Relaxed structures from a DFT study of the Frank partial of interstitial type in BAs (F-43m)

They can include metastable forms and reference structures, such as a clean host or a free molecule. Learned potentials proposed many of the starting structures, and made any amorphous part.

A clean dipole's atoms and cell (156 As and 156 B atoms), relaxed in r2SCAN:
312
Lattice="17.6644 -17.9443 0.2097 17.895 17.9443 0.2157 0 0 6.7669" pbc="T T T"
B 11.033 -11.169 0.137
As 11.035 -9.088 0.134
B 9.059 -5.926 0.12
As 9.043 -3.875 0.129
As 9.155 5.85 0.132
As 11.163 8.435 0.143
B 15.014 -13.497 0.187
As 14.993 -11.46 0.179
B 12.965 -8.152 0.168
As 12.967 -6.036 0.178
B 14.945 -5.242 0.2
As 14.957 -3.132 0.215
B 10.907 -2.605 0.215
B 16.977 -2.431 0.218
As 17.032 -0.329 0.233
As 13.05 2.606 0.225
B 15.063 3.218 0.221
B 9.116 3.744 0.155
As 15.092 5.32 0.205
B 17.097 5.929 0.218
B 11.152 6.344 0.159
As 17.112 8.001 0.219
B 19.091 8.657 0.234
B 13.169 8.915 0.185
As 19.088 10.715 0.237
As 13.191 10.97 0.194
B 15.19 11.481 0.215
As 15.227 13.51 0.227
B 17.172 14.156 0.231
As 17.235 16.223 0.236
B 13.047 0.437 0.315
As 11.039 -0.219 0.43
As 32.988 1.021 0.435
As 30.989 3.689 0.39
B 28.983 -3.384 0.454
B 33.035 -1.01 0.476
B 31.065 1.687 0.452
As 29.134 -1.354 0.703
As 7.632 -1.466 1.312
As 5.771 0.952 1.505
B 5.708 -1.027 1.618
B 3.921 1.69 1.604
As 6.022 -4.302 1.736
As 2.083 -1.734 1.716
As 4.092 3.715 1.679
B 6.108 4.205 1.696
As 12.04 -11.712 1.845
B 10.037 -8.52 1.823
As 10.053 -6.435 1.831
B 7.895 -3.399 1.754
As 25.842 -0.63 1.788
B 8.177 6.659 1.799
B 10.191 9.237 1.817
As 17.894 -16.923 1.878
B 16.022 -16.224 1.893
As 15.991 -14.164 1.882
B 17.915 -13.457 1.887
As 23.82 -11.705 1.933
As 17.924 -11.412 1.889
B 13.981 -10.85 1.867
B 19.891 -10.765 1.903
As 13.978 -8.775 1.865
As 19.914 -8.71 1.911
B 21.912 -8.133 1.931
B 15.946 -8.004 1.886
As 21.939 -6.053 1.93
As 15.956 -5.917 1.893
B 11.955 -5.404 1.872
B 17.957 -5.223 1.907
As 23.98 -3.383 1.928
As 11.945 -3.224 1.902
As 17.985 -3.133 1.909
B 25.972 -2.828 1.918
B 20.01 -2.473 1.909
B 13.954 -2.428 1.91
As 20.045 -0.369 1.889
B 22.057 0.31 1.859
B 16.046 0.379 1.932
As 22.106 2.437 1.906
As 16.062 2.488 1.914
As 10.066 2.868 1.887
B 18.075 3.139 1.913
B 24.106 3.202 1.914
B 12.073 3.416 1.891
As 18.095 5.226 1.913
As 24.089 5.362 1.939
As 12.111 5.531 1.866
B 20.089 5.908 1.925
B 14.114 6.076 1.889
As 20.092 7.987 1.93
As 14.134 8.155 1.885
B 16.132 8.717 1.906
B 22.055 8.736 1.949
As 16.148 10.768 1.913
As 22.041 10.799 1.948
B 18.112 11.405 1.925
B 12.233 11.728 1.878
As 18.113 13.452 1.928
B 20.035 14.145 1.932
B 14.3 14.219 1.92
B 18.104 16.917 1.943
As 25.861 -9.196 1.996
As 27.874 -6.617 2.011
B 23.942 -5.501 1.952
As 14.055 -0.29 1.963
B 27.699 -0.081 2.006
B 25.992 6.359 1.968
As 26.007 8.448 1.978
B 23.966 11.624 1.971
As 29.95 -4.186 2.112
As 28.065 3.196 2.084
B 29.969 4.197 2.085
As 32.157 -1.705 2.172
B 10.091 0.738 2.154
As 30.339 0.979 2.228
B 30.352 -0.983 2.266
B 28.388 1.265 2.666
As 8.31 0.141 3.05
B 6.722 1.428 3.188
As 3.008 1.004 3.316
B 5.019 -3.726 3.416
As 4.927 -1.708 3.362
B 3.025 -1.033 3.38
As 7.057 3.42 3.385
B 11.022 -11.155 3.519
As 11.039 -9.091 3.517
As 7.111 -6.848 3.457
B 9.038 -5.833 3.498
As 8.993 -3.707 3.479
B 24.937 0.224 3.48
B 9.112 3.729 3.531
As 9.148 5.839 3.514
B 11.147 6.339 3.542
As 11.16 8.433 3.526
B 18.797 -16.228 3.563
As 18.863 -14.163 3.579
B 15.037 -13.486 3.571
B 20.814 -13.512 3.583
As 15.003 -11.454 3.563
As 20.856 -11.479 3.597
B 22.854 -10.946 3.618
B 16.948 -10.727 3.578
As 22.884 -8.888 3.629
As 16.951 -8.667 3.582
B 12.967 -8.153 3.552
B 18.933 -7.997 3.599
As 12.973 -6.039 3.563
As 18.955 -5.924 3.602
B 20.963 -5.3 3.616
B 14.948 -5.243 3.584
As 26.959 -3.685 3.641
As 21.001 -3.202 3.608
As 14.958 -3.132 3.6
B 10.915 -2.553 3.588
B 23.015 -2.574 3.607
B 16.979 -2.431 3.603
As 22.986 -0.42 3.563
As 17.033 -0.329 3.617
B 19.048 0.337 3.598
As 19.083 2.436 3.605
As 25.115 2.542 3.606
As 13.058 2.616 3.596
B 21.097 3.129 3.607
B 15.066 3.225 3.598
As 21.101 5.233 3.618
As 15.095 5.324 3.586
B 17.098 5.932 3.6
B 23.079 6.004 3.637
As 17.114 8.004 3.601
As 23.074 8.111 3.645
B 19.093 8.661 3.617
B 13.166 8.916 3.571
As 19.092 10.721 3.62
As 13.186 10.974 3.581
B 21.037 11.432 3.634
B 15.186 11.483 3.603
As 15.222 13.513 3.618
As 21.006 13.473 3.627
B 17.169 14.151 3.62
As 17.205 16.214 3.642
B 24.89 -8.397 3.672
As 24.913 -6.3 3.657
B 26.906 -5.8 3.679
As 11.125 -0.174 3.744
B 13.096 0.455 3.662
B 26.967 3.789 3.675
As 26.973 5.837 3.683
B 25.011 9.016 3.676
B 28.997 -3.431 3.794
As 33.093 1.011 3.828
B 31.257 1.68 3.849
As 31.041 3.682 3.778
B 33.007 -1.017 3.881
B 27.861 -0.014 3.887
As 29.324 -1.451 3.969
B 28.497 1.342 4.642
As 5.699 0.959 4.924
As 26.062 -0.564 5.022
B 3.871 1.692 5.013
As 6.028 -4.287 5.129
As 2.098 -1.733 5.065
B 5.677 -1.018 5.103
As 4.083 3.717 5.066
B 6.101 4.21 5.067
As 12.041 -11.707 5.215
B 13.981 -10.848 5.246
As 13.978 -8.775 5.249
B 10.036 -8.519 5.194
As 10.049 -6.431 5.189
B 11.951 -5.402 5.248
B 7.957 -3.421 5.2
As 12.129 5.552 5.249
B 8.175 6.656 5.181
B 10.19 9.235 5.202
As 17.909 -16.921 5.281
B 16.036 -16.223 5.305
As 15.995 -14.163 5.271
B 17.919 -13.457 5.273
As 23.816 -11.704 5.312
As 17.927 -11.41 5.273
B 19.895 -10.763 5.287
As 19.918 -8.705 5.294
B 21.92 -8.126 5.315
B 15.946 -8.004 5.27
As 21.951 -6.039 5.313
As 15.955 -5.918 5.278
B 23.963 -5.481 5.334
B 17.955 -5.224 5.291
As 24.017 -3.342 5.306
As 11.933 -3.222 5.277
As 17.983 -3.135 5.294
B 26.048 -2.791 5.283
B 20.003 -2.475 5.295
B 13.945 -2.429 5.293
As 20.033 -0.37 5.29
B 22.027 0.307 5.265
B 16.031 0.379 5.321
As 22.103 2.435 5.301
As 16.054 2.487 5.297
As 10.136 2.931 5.275
B 18.071 3.138 5.296
B 24.108 3.198 5.312
As 28.065 3.211 5.296
B 12.125 3.449 5.28
As 18.093 5.226 5.295
As 24.09 5.359 5.337
B 20.089 5.909 5.307
B 14.127 6.086 5.272
As 20.092 7.99 5.312
As 14.141 8.159 5.268
B 16.136 8.719 5.289
B 22.057 8.739 5.331
As 16.152 10.768 5.295
As 22.044 10.806 5.332
B 18.115 11.404 5.309
B 12.224 11.738 5.271
As 18.117 13.451 5.309
B 20.037 14.145 5.31
B 14.284 14.229 5.309
B 18.126 16.919 5.302
As 25.86 -9.199 5.379
As 27.87 -6.617 5.398
As 14.024 -0.293 5.354
B 29.967 4.207 5.433
B 25.994 6.355 5.388
As 26.007 8.445 5.388
B 23.977 11.632 5.358
As 29.934 -4.166 5.513
B 10.375 0.726 5.512
As 30.282 0.983 5.491
As 32.078 -1.689 5.596
As 7.531 -1.526 5.628
As 8.436 0.607 5.558
B 30.22 -0.961 5.704
B 6.801 1.487 6.551
As 2.985 1.007 6.718
As 7.107 -6.857 6.843
B 4.99 -3.729 6.804
As 4.76 -1.712 6.767
B 2.915 -1.026 6.772
B 25.117 0.267 6.825
As 7.062 3.47 6.756
As 23.072 -0.418 6.908
B 18.8 -16.219 6.959
As 18.865 -14.158 6.966
B 20.814 -13.508 6.969
As 20.857 -11.478 6.981
B 22.855 -10.95 7.002
B 16.943 -10.732 6.961
As 22.885 -8.89 7.014
As 16.949 -8.67 6.965
B 18.934 -7.998 6.982
As 24.91 -6.299 7.041
As 18.957 -5.922 6.985
B 20.968 -5.297 6.998
As 26.952 -3.674 7.036
As 21.01 -3.196 6.986
B 23.035 -2.57 6.983
B 19.035 0.336 6.981
As 19.077 2.436 6.988
As 25.155 2.507 6.994
B 21.088 3.131 6.989
As 21.095 5.235 7.001
B 23.069 6.009 7.019
As 23.068 8.114 7.028
B 21.03 11.424 7.018
As 20.991 13.462 7.009
B 24.889 -8.397 7.054
B 26.901 -5.795 7.063
B 27.06 3.562 7.069
As 27.024 5.737 7.071
B 24.996 9.029 7.059

A clean dipole's atoms and cell (156 As and 156 B atoms), relaxed in r2SCAN:
312
Lattice="17.6799 -17.9276 -0.0354 17.8913 17.9276 -0.0334 0 0 6.7669" pbc="T T T"
B 22.374 -10.945 -0.04
As 10.55 -9.065 -0.007
As 22.404 -8.885 -0.018
As 16.464 -8.654 -0.015
B 24.409 -8.396 -0.006
B 12.481 -8.131 -0.006
B 18.451 -7.986 -0.013
As 24.429 -6.297 0.007
As 12.485 -6.017 0.012
As 18.476 -5.912 0.008
B 8.557 -5.835 0
B 26.419 -5.793 0.006
B 20.487 -5.291 0.013
B 14.465 -5.23 0.015
As 8.527 -3.744 0.019
As 26.468 -3.671 0.027
As 20.53 -3.191 0.039
As 14.479 -3.123 0.037
B 16.5 -2.424 0.036
As 18.591 2.44 0.035
As 24.668 2.513 0.046
B 20.602 3.136 0.035
B 14.572 3.218 0.037
B 26.57 3.571 -0.018
B 8.614 3.707 0.037
As 20.606 5.239 0.009
As 14.599 5.314 0.016
As 26.534 5.746 -0.023
As 8.654 5.819 0.031
B 16.604 5.927 0.007
B 22.58 6.017 0.002
B 10.651 6.321 0.026
B 28.438 6.783 -0.05
As 16.617 7.997 -0.014
As 22.578 8.123 -0.019
As 10.663 8.415 0.019
B 18.597 8.656 -0.021
B 12.668 8.9 -0.007
B 24.505 9.047 -0.029
As 24.51 11.113 -0.04
B 22.554 -2.566 0.055
B 10.44 -2.538 0.051
As 22.589 -0.413 0.132
As 16.556 -0.325 0.056
B 18.556 0.34 0.057
B 12.617 0.446 0.097
As 12.561 2.6 0.053
As 10.635 -0.184 0.163
B 24.632 0.273 0.221
B 29.732 -0.956 1.366
As 31.588 -1.683 1.478
As 7.104 -1.389 1.522
As 5.212 0.963 1.542
B 33.433 1.728 1.528
As 17.413 -16.899 1.563
As 21.262 -14.209 1.614
As 15.505 -14.141 1.62
B 17.429 -13.437 1.621
As 23.337 -11.703 1.647
As 17.44 -11.392 1.648
B 19.409 -10.748 1.65
As 29.447 -4.162 1.57
B 31.461 -3.709 1.571
B 5.174 -1.007 1.585
As 29.792 0.989 1.57
B 3.38 1.698 1.593
B 29.475 4.216 1.635
As 25.516 8.458 1.648
As 15.65 10.757 1.65
B 17.614 11.396 1.643
B 23.48 11.641 1.65
B 11.725 11.725 1.65
As 17.614 13.442 1.617
B 19.534 14.138 1.617
As 19.481 16.202 1.579
B 17.615 16.909 1.572
As 11.553 -11.68 1.677
B 13.494 -10.826 1.666
As 25.379 -9.2 1.684
As 13.491 -8.753 1.682
As 19.435 -8.693 1.673
B 9.547 -8.486 1.685
B 21.439 -8.12 1.678
B 15.461 -7.988 1.682
As 27.387 -6.616 1.682
As 9.562 -6.396 1.691
As 21.47 -6.034 1.7
As 15.473 -5.905 1.702
B 23.482 -5.479 1.707
B 11.47 -5.376 1.708
B 17.474 -5.215 1.704
As 5.533 -4.263 1.67
B 7.424 -3.355 1.712
As 23.536 -3.339 1.737
As 11.459 -3.201 1.736
As 17.504 -3.127 1.724
B 19.524 -2.469 1.73
B 13.475 -2.419 1.735
As 19.553 -0.365 1.747
As 21.617 2.44 1.727
As 15.571 2.487 1.732
B 17.586 3.14 1.725
B 23.62 3.206 1.723
B 11.585 3.404 1.739
B 5.604 4.19 1.652
As 17.603 5.226 1.704
As 23.6 5.367 1.69
As 11.618 5.518 1.719
B 19.599 5.911 1.698
B 13.62 6.066 1.706
B 25.504 6.366 1.654
B 7.681 6.636 1.716
As 19.6 7.99 1.676
As 13.638 8.142 1.686
B 15.636 8.707 1.674
B 21.564 8.743 1.67
B 9.693 9.219 1.714
As 21.549 10.808 1.651
B 25.565 -2.788 1.774
As 13.577 -0.288 1.776
B 21.545 0.312 1.773
B 15.57 0.381 1.753
As 9.582 2.855 1.753
As 27.575 3.219 1.757
B 9.666 0.708 1.885
As 25.578 -0.559 2.026
B 28.007 1.351 2.413
As 28.834 -1.445 3.1
As 7.904 0.224 3.087
B 32.522 -1.011 3.189
B 27.371 -0.005 3.168
As 32.603 1.018 3.228
B 6.23 1.435 3.215
B 30.767 1.686 3.211
B 18.29 -16.203 3.271
As 18.37 -14.141 3.31
B 14.549 -13.464 3.323
B 20.323 -13.493 3.311
As 20.37 -11.464 3.337
As 14.516 -11.433 3.348
B 22.372 -10.945 3.343
B 16.462 -10.71 3.346
B 4.505 -3.71 3.349
B 28.511 -3.426 3.283
As 4.335 -1.697 3.29
B 2.461 -1.021 3.302
As 2.477 1.013 3.289
As 6.56 3.424 3.338
As 30.549 3.689 3.289
B 28.423 6.808 3.335
As 18.592 10.715 3.341
As 12.687 10.962 3.347
As 24.516 11.099 3.343
B 20.536 11.428 3.337
B 14.687 11.473 3.334
As 14.721 13.503 3.302
As 20.497 13.464 3.316
B 16.668 14.142 3.302
As 16.708 16.204 3.251
As 10.546 -9.052 3.378
As 22.403 -8.885 3.365
As 16.467 -8.652 3.368
B 24.409 -8.397 3.377
B 12.479 -8.126 3.378
B 18.451 -7.986 3.37
As 24.431 -6.299 3.392
As 12.486 -6.014 3.396
As 18.474 -5.914 3.39
B 8.559 -5.84 3.383
B 26.423 -5.798 3.392
B 20.483 -5.294 3.395
B 14.466 -5.229 3.399
As 8.528 -3.747 3.402
As 26.475 -3.683 3.422
As 20.522 -3.197 3.417
As 14.481 -3.122 3.421
B 22.534 -2.57 3.432
B 10.44 -2.54 3.434
B 16.502 -2.423 3.42
As 16.564 -0.324 3.442
B 18.572 0.341 3.444
As 18.597 2.44 3.419
As 24.628 2.55 3.432
As 12.56 2.6 3.436
B 20.611 3.134 3.418
B 14.571 3.218 3.421
B 8.615 3.708 3.421
B 26.477 3.8 3.374
As 20.612 5.237 3.393
As 14.599 5.314 3.4
As 8.654 5.82 3.414
As 26.481 5.85 3.364
B 16.603 5.927 3.391
B 22.589 6.01 3.385
B 10.651 6.322 3.41
As 16.617 7.997 3.37
As 22.583 8.116 3.364
As 10.663 8.417 3.402
B 18.596 8.657 3.363
B 12.667 8.903 3.373
B 24.518 9.022 3.354
As 22.503 -0.416 3.475
As 10.634 -0.184 3.546
B 12.616 0.445 3.48
B 24.452 0.228 3.564
B 27.898 1.276 4.386
B 29.859 -0.976 4.801
As 29.846 0.987 4.831
As 31.664 -1.699 4.898
As 7.107 -1.387 4.906
As 5.213 0.963 4.921
B 33.425 1.726 4.947
As 17.406 -16.9 4.975
As 21.262 -14.208 4.996
As 15.502 -14.142 5.011
B 17.427 -13.439 5.01
As 11.552 -11.685 5.043
As 23.337 -11.703 5.03
As 17.438 -11.394 5.033
B 13.494 -10.827 5.043
B 19.406 -10.751 5.034
As 5.534 -4.263 5.049
As 29.464 -4.181 4.97
B 31.476 -3.719 4.959
B 5.178 -1.006 4.968
B 27.207 -0.067 5.043
B 3.381 1.699 4.972
As 27.574 3.207 4.969
B 5.604 4.191 5.035
B 29.476 4.207 4.979
As 15.649 10.76 5.032
As 21.55 10.807 5.032
B 17.613 11.398 5.028
B 23.481 11.64 5.028
B 11.733 11.715 5.042
As 17.611 13.444 5.003
B 19.532 14.139 5.001
As 19.471 16.202 4.961
B 17.597 16.907 4.955
As 25.38 -9.199 5.068
As 13.491 -8.754 5.064
As 19.431 -8.698 5.057
B 9.547 -8.484 5.076
B 21.431 -8.128 5.062
B 15.462 -7.988 5.065
As 27.391 -6.616 5.068
As 9.562 -6.395 5.078
As 21.459 -6.048 5.082
As 15.474 -5.904 5.085
B 23.461 -5.498 5.089
B 11.469 -5.376 5.092
B 17.477 -5.214 5.087
B 7.425 -3.355 5.094
As 23.498 -3.379 5.115
As 11.458 -3.202 5.12
As 17.508 -3.126 5.109
B 25.489 -2.825 5.138
B 19.532 -2.467 5.116
B 13.474 -2.419 5.118
As 19.568 -0.364 5.149
B 15.568 0.381 5.135
As 21.621 2.442 5.122
As 15.57 2.487 5.114
As 9.582 2.856 5.136
B 17.585 3.14 5.106
B 23.619 3.21 5.121
B 11.586 3.404 5.123
As 17.603 5.226 5.085
As 23.6 5.369 5.088
As 11.618 5.519 5.103
B 19.599 5.911 5.079
B 13.62 6.067 5.088
B 25.502 6.37 5.076
B 7.681 6.637 5.099
As 19.6 7.99 5.057
As 13.638 8.144 5.069
As 25.515 8.46 5.062
B 15.635 8.709 5.057
B 21.565 8.742 5.051
B 9.694 9.219 5.099
As 13.576 -0.288 5.158
B 21.576 0.315 5.179
As 25.355 -0.627 5.26
B 9.666 0.709 5.268
As 28.645 -1.347 6.368
As 7.904 0.227 6.473
B 28.498 -3.378 6.623
B 32.535 -1.002 6.593
As 32.49 1.028 6.619
B 6.225 1.436 6.598
B 30.568 1.696 6.607
B 18.318 -16.202 6.652
As 18.378 -14.14 6.693
B 14.524 -13.474 6.707
B 20.327 -13.492 6.694
As 20.372 -11.463 6.72
As 14.504 -11.438 6.732
B 16.456 -10.713 6.73
B 4.508 -3.713 6.731
As 4.337 -1.7 6.67
B 2.462 -1.022 6.682
As 2.493 1.011 6.67
As 6.558 3.424 6.721
As 30.494 3.699 6.677
As 18.593 10.713 6.723
As 12.689 10.955 6.735
B 20.537 11.426 6.72
B 14.688 11.47 6.722
As 14.722 13.498 6.692
As 20.498 13.464 6.698
B 16.665 14.146 6.691
As 16.716 16.213 6.655

A clean dipole's atoms and cell (156 As and 156 B atoms), relaxed in r2SCAN:
312
Lattice="17.6644 -17.9444 -0.2108 17.8946 17.9444 -0.2173 0 0 6.7669" pbc="T T T"
B 24.393 -8.392 -0.272
As 24.414 -6.293 -0.259
B 26.404 -5.79 -0.281
As 26.456 -3.668 -0.254
B 26.564 3.568 -0.286
As 26.528 5.743 -0.289
B 28.432 6.781 -0.337
B 24.5 9.034 -0.276
As 24.506 11.093 -0.277
B 18.304 -16.214 -0.176
As 18.369 -14.153 -0.183
B 14.518 -13.491 -0.17
B 20.319 -13.503 -0.186
As 14.497 -11.455 -0.162
As 20.361 -11.472 -0.199
B 22.36 -10.944 -0.219
B 16.447 -10.726 -0.178
As 22.389 -8.884 -0.231
As 16.453 -8.664 -0.182
B 18.438 -7.992 -0.199
As 18.461 -5.917 -0.202
B 20.472 -5.292 -0.215
As 20.514 -3.19 -0.203
B 22.539 -2.565 -0.201
B 18.539 0.342 -0.198
As 18.581 2.442 -0.205
As 24.659 2.512 -0.211
B 20.592 3.137 -0.207
As 20.599 5.24 -0.219
B 22.573 6.015 -0.237
As 22.572 8.119 -0.246
B 18.595 8.663 -0.219
As 18.591 10.721 -0.221
B 20.534 11.43 -0.236
As 20.495 13.467 -0.226
As 10.539 -9.082 -0.117
As 22.575 -0.413 -0.125
As 10.667 8.44 -0.127
B 4.494 -3.724 -0.02
As 4.264 -1.707 0.017
B 2.419 -1.02 0.012
B 24.621 0.273 -0.043
As 6.566 3.476 0.027
As 2.489 1.013 0.066
B 6.305 1.493 0.234
B 29.724 -0.956 1.077
As 31.581 -1.683 1.186
As 7.035 -1.521 1.156
As 7.94 0.613 1.226
As 29.437 -4.161 1.269
B 31.452 -3.71 1.263
B 9.88 0.731 1.272
As 29.785 0.988 1.29
B 33.435 1.727 1.261
B 29.471 4.212 1.349
As 25.364 -9.194 1.404
As 27.374 -6.612 1.385
B 23.467 -5.476 1.449
As 13.528 -0.287 1.429
As 23.594 5.364 1.445
B 25.498 6.361 1.394
As 25.511 8.451 1.395
B 23.48 11.637 1.424
As 17.414 -16.916 1.502
As 15.499 -14.158 1.512
As 21.252 -14.222 1.507
B 17.423 -13.452 1.51
As 23.32 -11.698 1.471
As 17.431 -11.405 1.51
B 13.485 -10.843 1.538
B 19.399 -10.757 1.496
As 13.482 -8.77 1.535
As 19.422 -8.7 1.489
B 21.424 -8.12 1.468
B 15.45 -7.998 1.514
As 21.455 -6.034 1.47
As 15.459 -5.912 1.506
B 11.455 -5.396 1.536
B 17.459 -5.219 1.492
As 23.521 -3.337 1.477
As 11.437 -3.216 1.507
As 17.487 -3.129 1.489
B 25.552 -2.785 1.5
B 19.507 -2.469 1.488
B 13.449 -2.424 1.491
As 19.537 -0.365 1.493
B 21.531 0.312 1.518
B 15.536 0.384 1.462
As 21.607 2.44 1.481
As 15.558 2.492 1.486
As 9.64 2.937 1.508
B 17.575 3.143 1.487
B 23.612 3.204 1.47
As 27.569 3.216 1.486
B 11.629 3.454 1.503
As 17.597 5.232 1.488
As 11.633 5.558 1.534
B 19.593 5.914 1.476
B 13.63 6.092 1.511
As 19.596 7.995 1.47
As 13.645 8.165 1.515
B 15.64 8.724 1.494
B 21.561 8.745 1.452
As 15.655 10.774 1.488
As 21.547 10.811 1.45
B 17.618 11.41 1.474
B 11.728 11.743 1.512
As 17.62 13.456 1.473
B 19.541 14.151 1.473
As 19.497 16.217 1.502
B 17.63 16.925 1.481
As 11.546 -11.702 1.569
B 9.54 -8.513 1.59
As 9.553 -6.426 1.595
B 7.461 -3.416 1.584
B 7.679 6.661 1.603
B 9.694 9.241 1.581
As 5.532 -4.282 1.655
B 5.181 -1.012 1.681
B 5.605 4.215 1.717
As 25.566 -0.558 1.76
B 3.375 1.697 1.77
As 5.203 0.965 1.86
B 28 1.347 2.138
As 28.828 -1.446 2.813
B 32.51 -1.011 2.901
B 27.365 -0.008 2.896
B 30.76 1.685 2.932
B 28.501 -3.426 2.988
As 10.629 -0.168 3.04
As 32.596 1.017 2.953
As 30.544 3.687 3.004
B 28.421 6.795 3.048
B 24.394 -8.391 3.111
As 24.416 -6.294 3.126
B 26.41 -5.794 3.104
As 26.463 -3.68 3.141
B 12.6 0.46 3.122
B 26.471 3.795 3.107
As 26.477 5.843 3.099
B 22.583 6.009 3.146
As 22.578 8.117 3.137
B 24.514 9.022 3.106
As 24.51 11.102 3.11
B 20.541 11.438 3.149
As 16.708 16.219 3.141
B 18.301 -16.223 3.22
As 18.367 -14.157 3.204
B 14.541 -13.48 3.212
B 20.318 -13.507 3.2
As 20.36 -11.474 3.186
As 14.507 -11.449 3.221
B 22.358 -10.941 3.165
B 16.452 -10.721 3.205
As 22.388 -8.882 3.154
As 16.455 -8.662 3.201
B 12.471 -8.147 3.232
B 18.437 -7.992 3.184
As 12.477 -6.033 3.221
As 18.459 -5.918 3.181
B 20.467 -5.295 3.167
B 14.452 -5.237 3.2
As 20.505 -3.197 3.175
As 14.462 -3.126 3.183
B 22.519 -2.568 3.176
B 10.419 -2.547 3.196
B 16.483 -2.425 3.18
As 22.49 -0.415 3.22
As 16.537 -0.324 3.166
B 18.552 0.343 3.185
As 18.586 2.442 3.178
As 24.619 2.547 3.176
As 12.562 2.622 3.187
B 20.601 3.135 3.176
B 14.57 3.231 3.185
As 20.605 5.239 3.164
As 14.599 5.329 3.197
B 16.602 5.938 3.183
B 10.651 6.344 3.242
As 16.618 8.009 3.182
B 18.596 8.667 3.166
B 12.67 8.922 3.212
As 18.596 10.726 3.163
As 12.69 10.98 3.202
B 14.69 11.489 3.18
As 14.726 13.518 3.165
As 20.51 13.478 3.156
B 16.673 14.156 3.162
As 10.543 -9.086 3.267
B 8.542 -5.828 3.286
As 8.497 -3.701 3.304
B 24.442 0.229 3.302
B 8.616 3.734 3.253
As 8.653 5.845 3.269
As 10.664 8.438 3.257
B 4.524 -3.721 3.368
As 4.431 -1.702 3.422
B 2.529 -1.028 3.405
As 6.561 3.425 3.399
As 2.513 1.009 3.468
B 6.226 1.434 3.596
As 7.814 0.146 3.734
B 27.891 1.27 4.119
B 29.855 -0.978 4.516
As 31.66 -1.7 4.609
B 9.595 0.743 4.629
As 29.842 0.985 4.554
As 29.454 -4.18 4.669
B 31.468 -3.72 4.652
B 33.421 1.726 4.673
As 27.57 3.201 4.699
B 29.472 4.203 4.697
As 23.324 -11.7 4.849
As 25.365 -9.191 4.786
As 27.378 -6.612 4.771
B 23.446 -5.496 4.83
As 13.559 -0.284 4.821
B 27.203 -0.075 4.778
As 23.593 5.367 4.843
B 25.496 6.364 4.814
As 25.51 8.453 4.804
B 21.558 8.741 4.833
As 21.545 10.805 4.834
B 23.47 11.629 4.811
B 17.608 16.922 4.839
As 17.398 -16.917 4.905
As 15.495 -14.158 4.901
As 21.26 -14.224 4.894
B 17.419 -13.452 4.896
As 11.545 -11.706 4.938
As 17.429 -11.406 4.894
B 13.485 -10.844 4.917
B 19.395 -10.76 4.88
As 13.482 -8.77 4.918
As 19.418 -8.705 4.872
B 21.416 -8.127 4.852
B 15.45 -7.998 4.897
As 21.443 -6.047 4.853
As 15.46 -5.912 4.89
B 11.459 -5.399 4.912
B 17.461 -5.218 4.877
As 23.483 -3.377 4.855
As 11.449 -3.219 4.882
As 17.489 -3.127 4.874
B 25.475 -2.822 4.865
B 19.514 -2.468 4.874
B 13.458 -2.423 4.873
As 19.549 -0.364 4.894
B 21.561 0.316 4.924
B 15.55 0.385 4.851
As 21.61 2.442 4.876
As 15.566 2.493 4.869
As 9.57 2.873 4.896
B 17.579 3.144 4.87
B 23.61 3.208 4.868
B 11.577 3.422 4.892
As 17.599 5.232 4.87
As 11.615 5.537 4.918
B 19.593 5.914 4.857
B 13.618 6.082 4.894
As 19.596 7.993 4.852
As 13.638 8.16 4.898
B 15.636 8.722 4.877
As 15.651 10.774 4.87
B 17.616 11.41 4.857
B 11.736 11.733 4.905
As 17.617 13.458 4.855
B 19.539 14.15 4.851
As 19.482 16.216 4.851
B 9.541 -8.515 4.961
As 9.557 -6.429 4.952
As 5.526 -4.297 5.047
B 7.399 -3.394 5.03
As 25.346 -0.625 4.994
B 7.681 6.665 4.984
B 9.695 9.242 4.966
B 5.612 4.21 5.088
B 5.213 -1.021 5.166
B 3.425 1.696 5.18
As 5.275 0.957 5.279
As 7.137 -1.461 5.472
As 28.638 -1.349 6.078
B 28.487 -3.378 6.328
B 32.539 -1.004 6.306
As 32.492 1.026 6.347
B 30.569 1.692 6.33
As 10.543 -0.214 6.353
As 30.493 3.695 6.392
B 12.551 0.443 6.468
As 16.739 16.228 6.546
B 12.469 -8.147 6.615
As 12.472 -6.03 6.606
B 14.449 -5.237 6.584
As 14.461 -3.126 6.568
B 10.411 -2.599 6.569
B 16.481 -2.425 6.565
As 16.536 -0.324 6.55
As 12.555 2.611 6.558
B 14.566 3.224 6.562
B 8.62 3.749 6.629
As 14.596 5.325 6.578
B 16.601 5.935 6.565
B 10.656 6.349 6.624
As 16.616 8.006 6.564
B 12.672 8.921 6.598
As 12.695 10.975 6.589
B 14.694 11.487 6.568
As 14.73 13.515 6.555
B 16.676 14.161 6.551
B 8.563 -5.921 6.663
As 8.547 -3.869 6.655
As 8.659 5.856 6.651
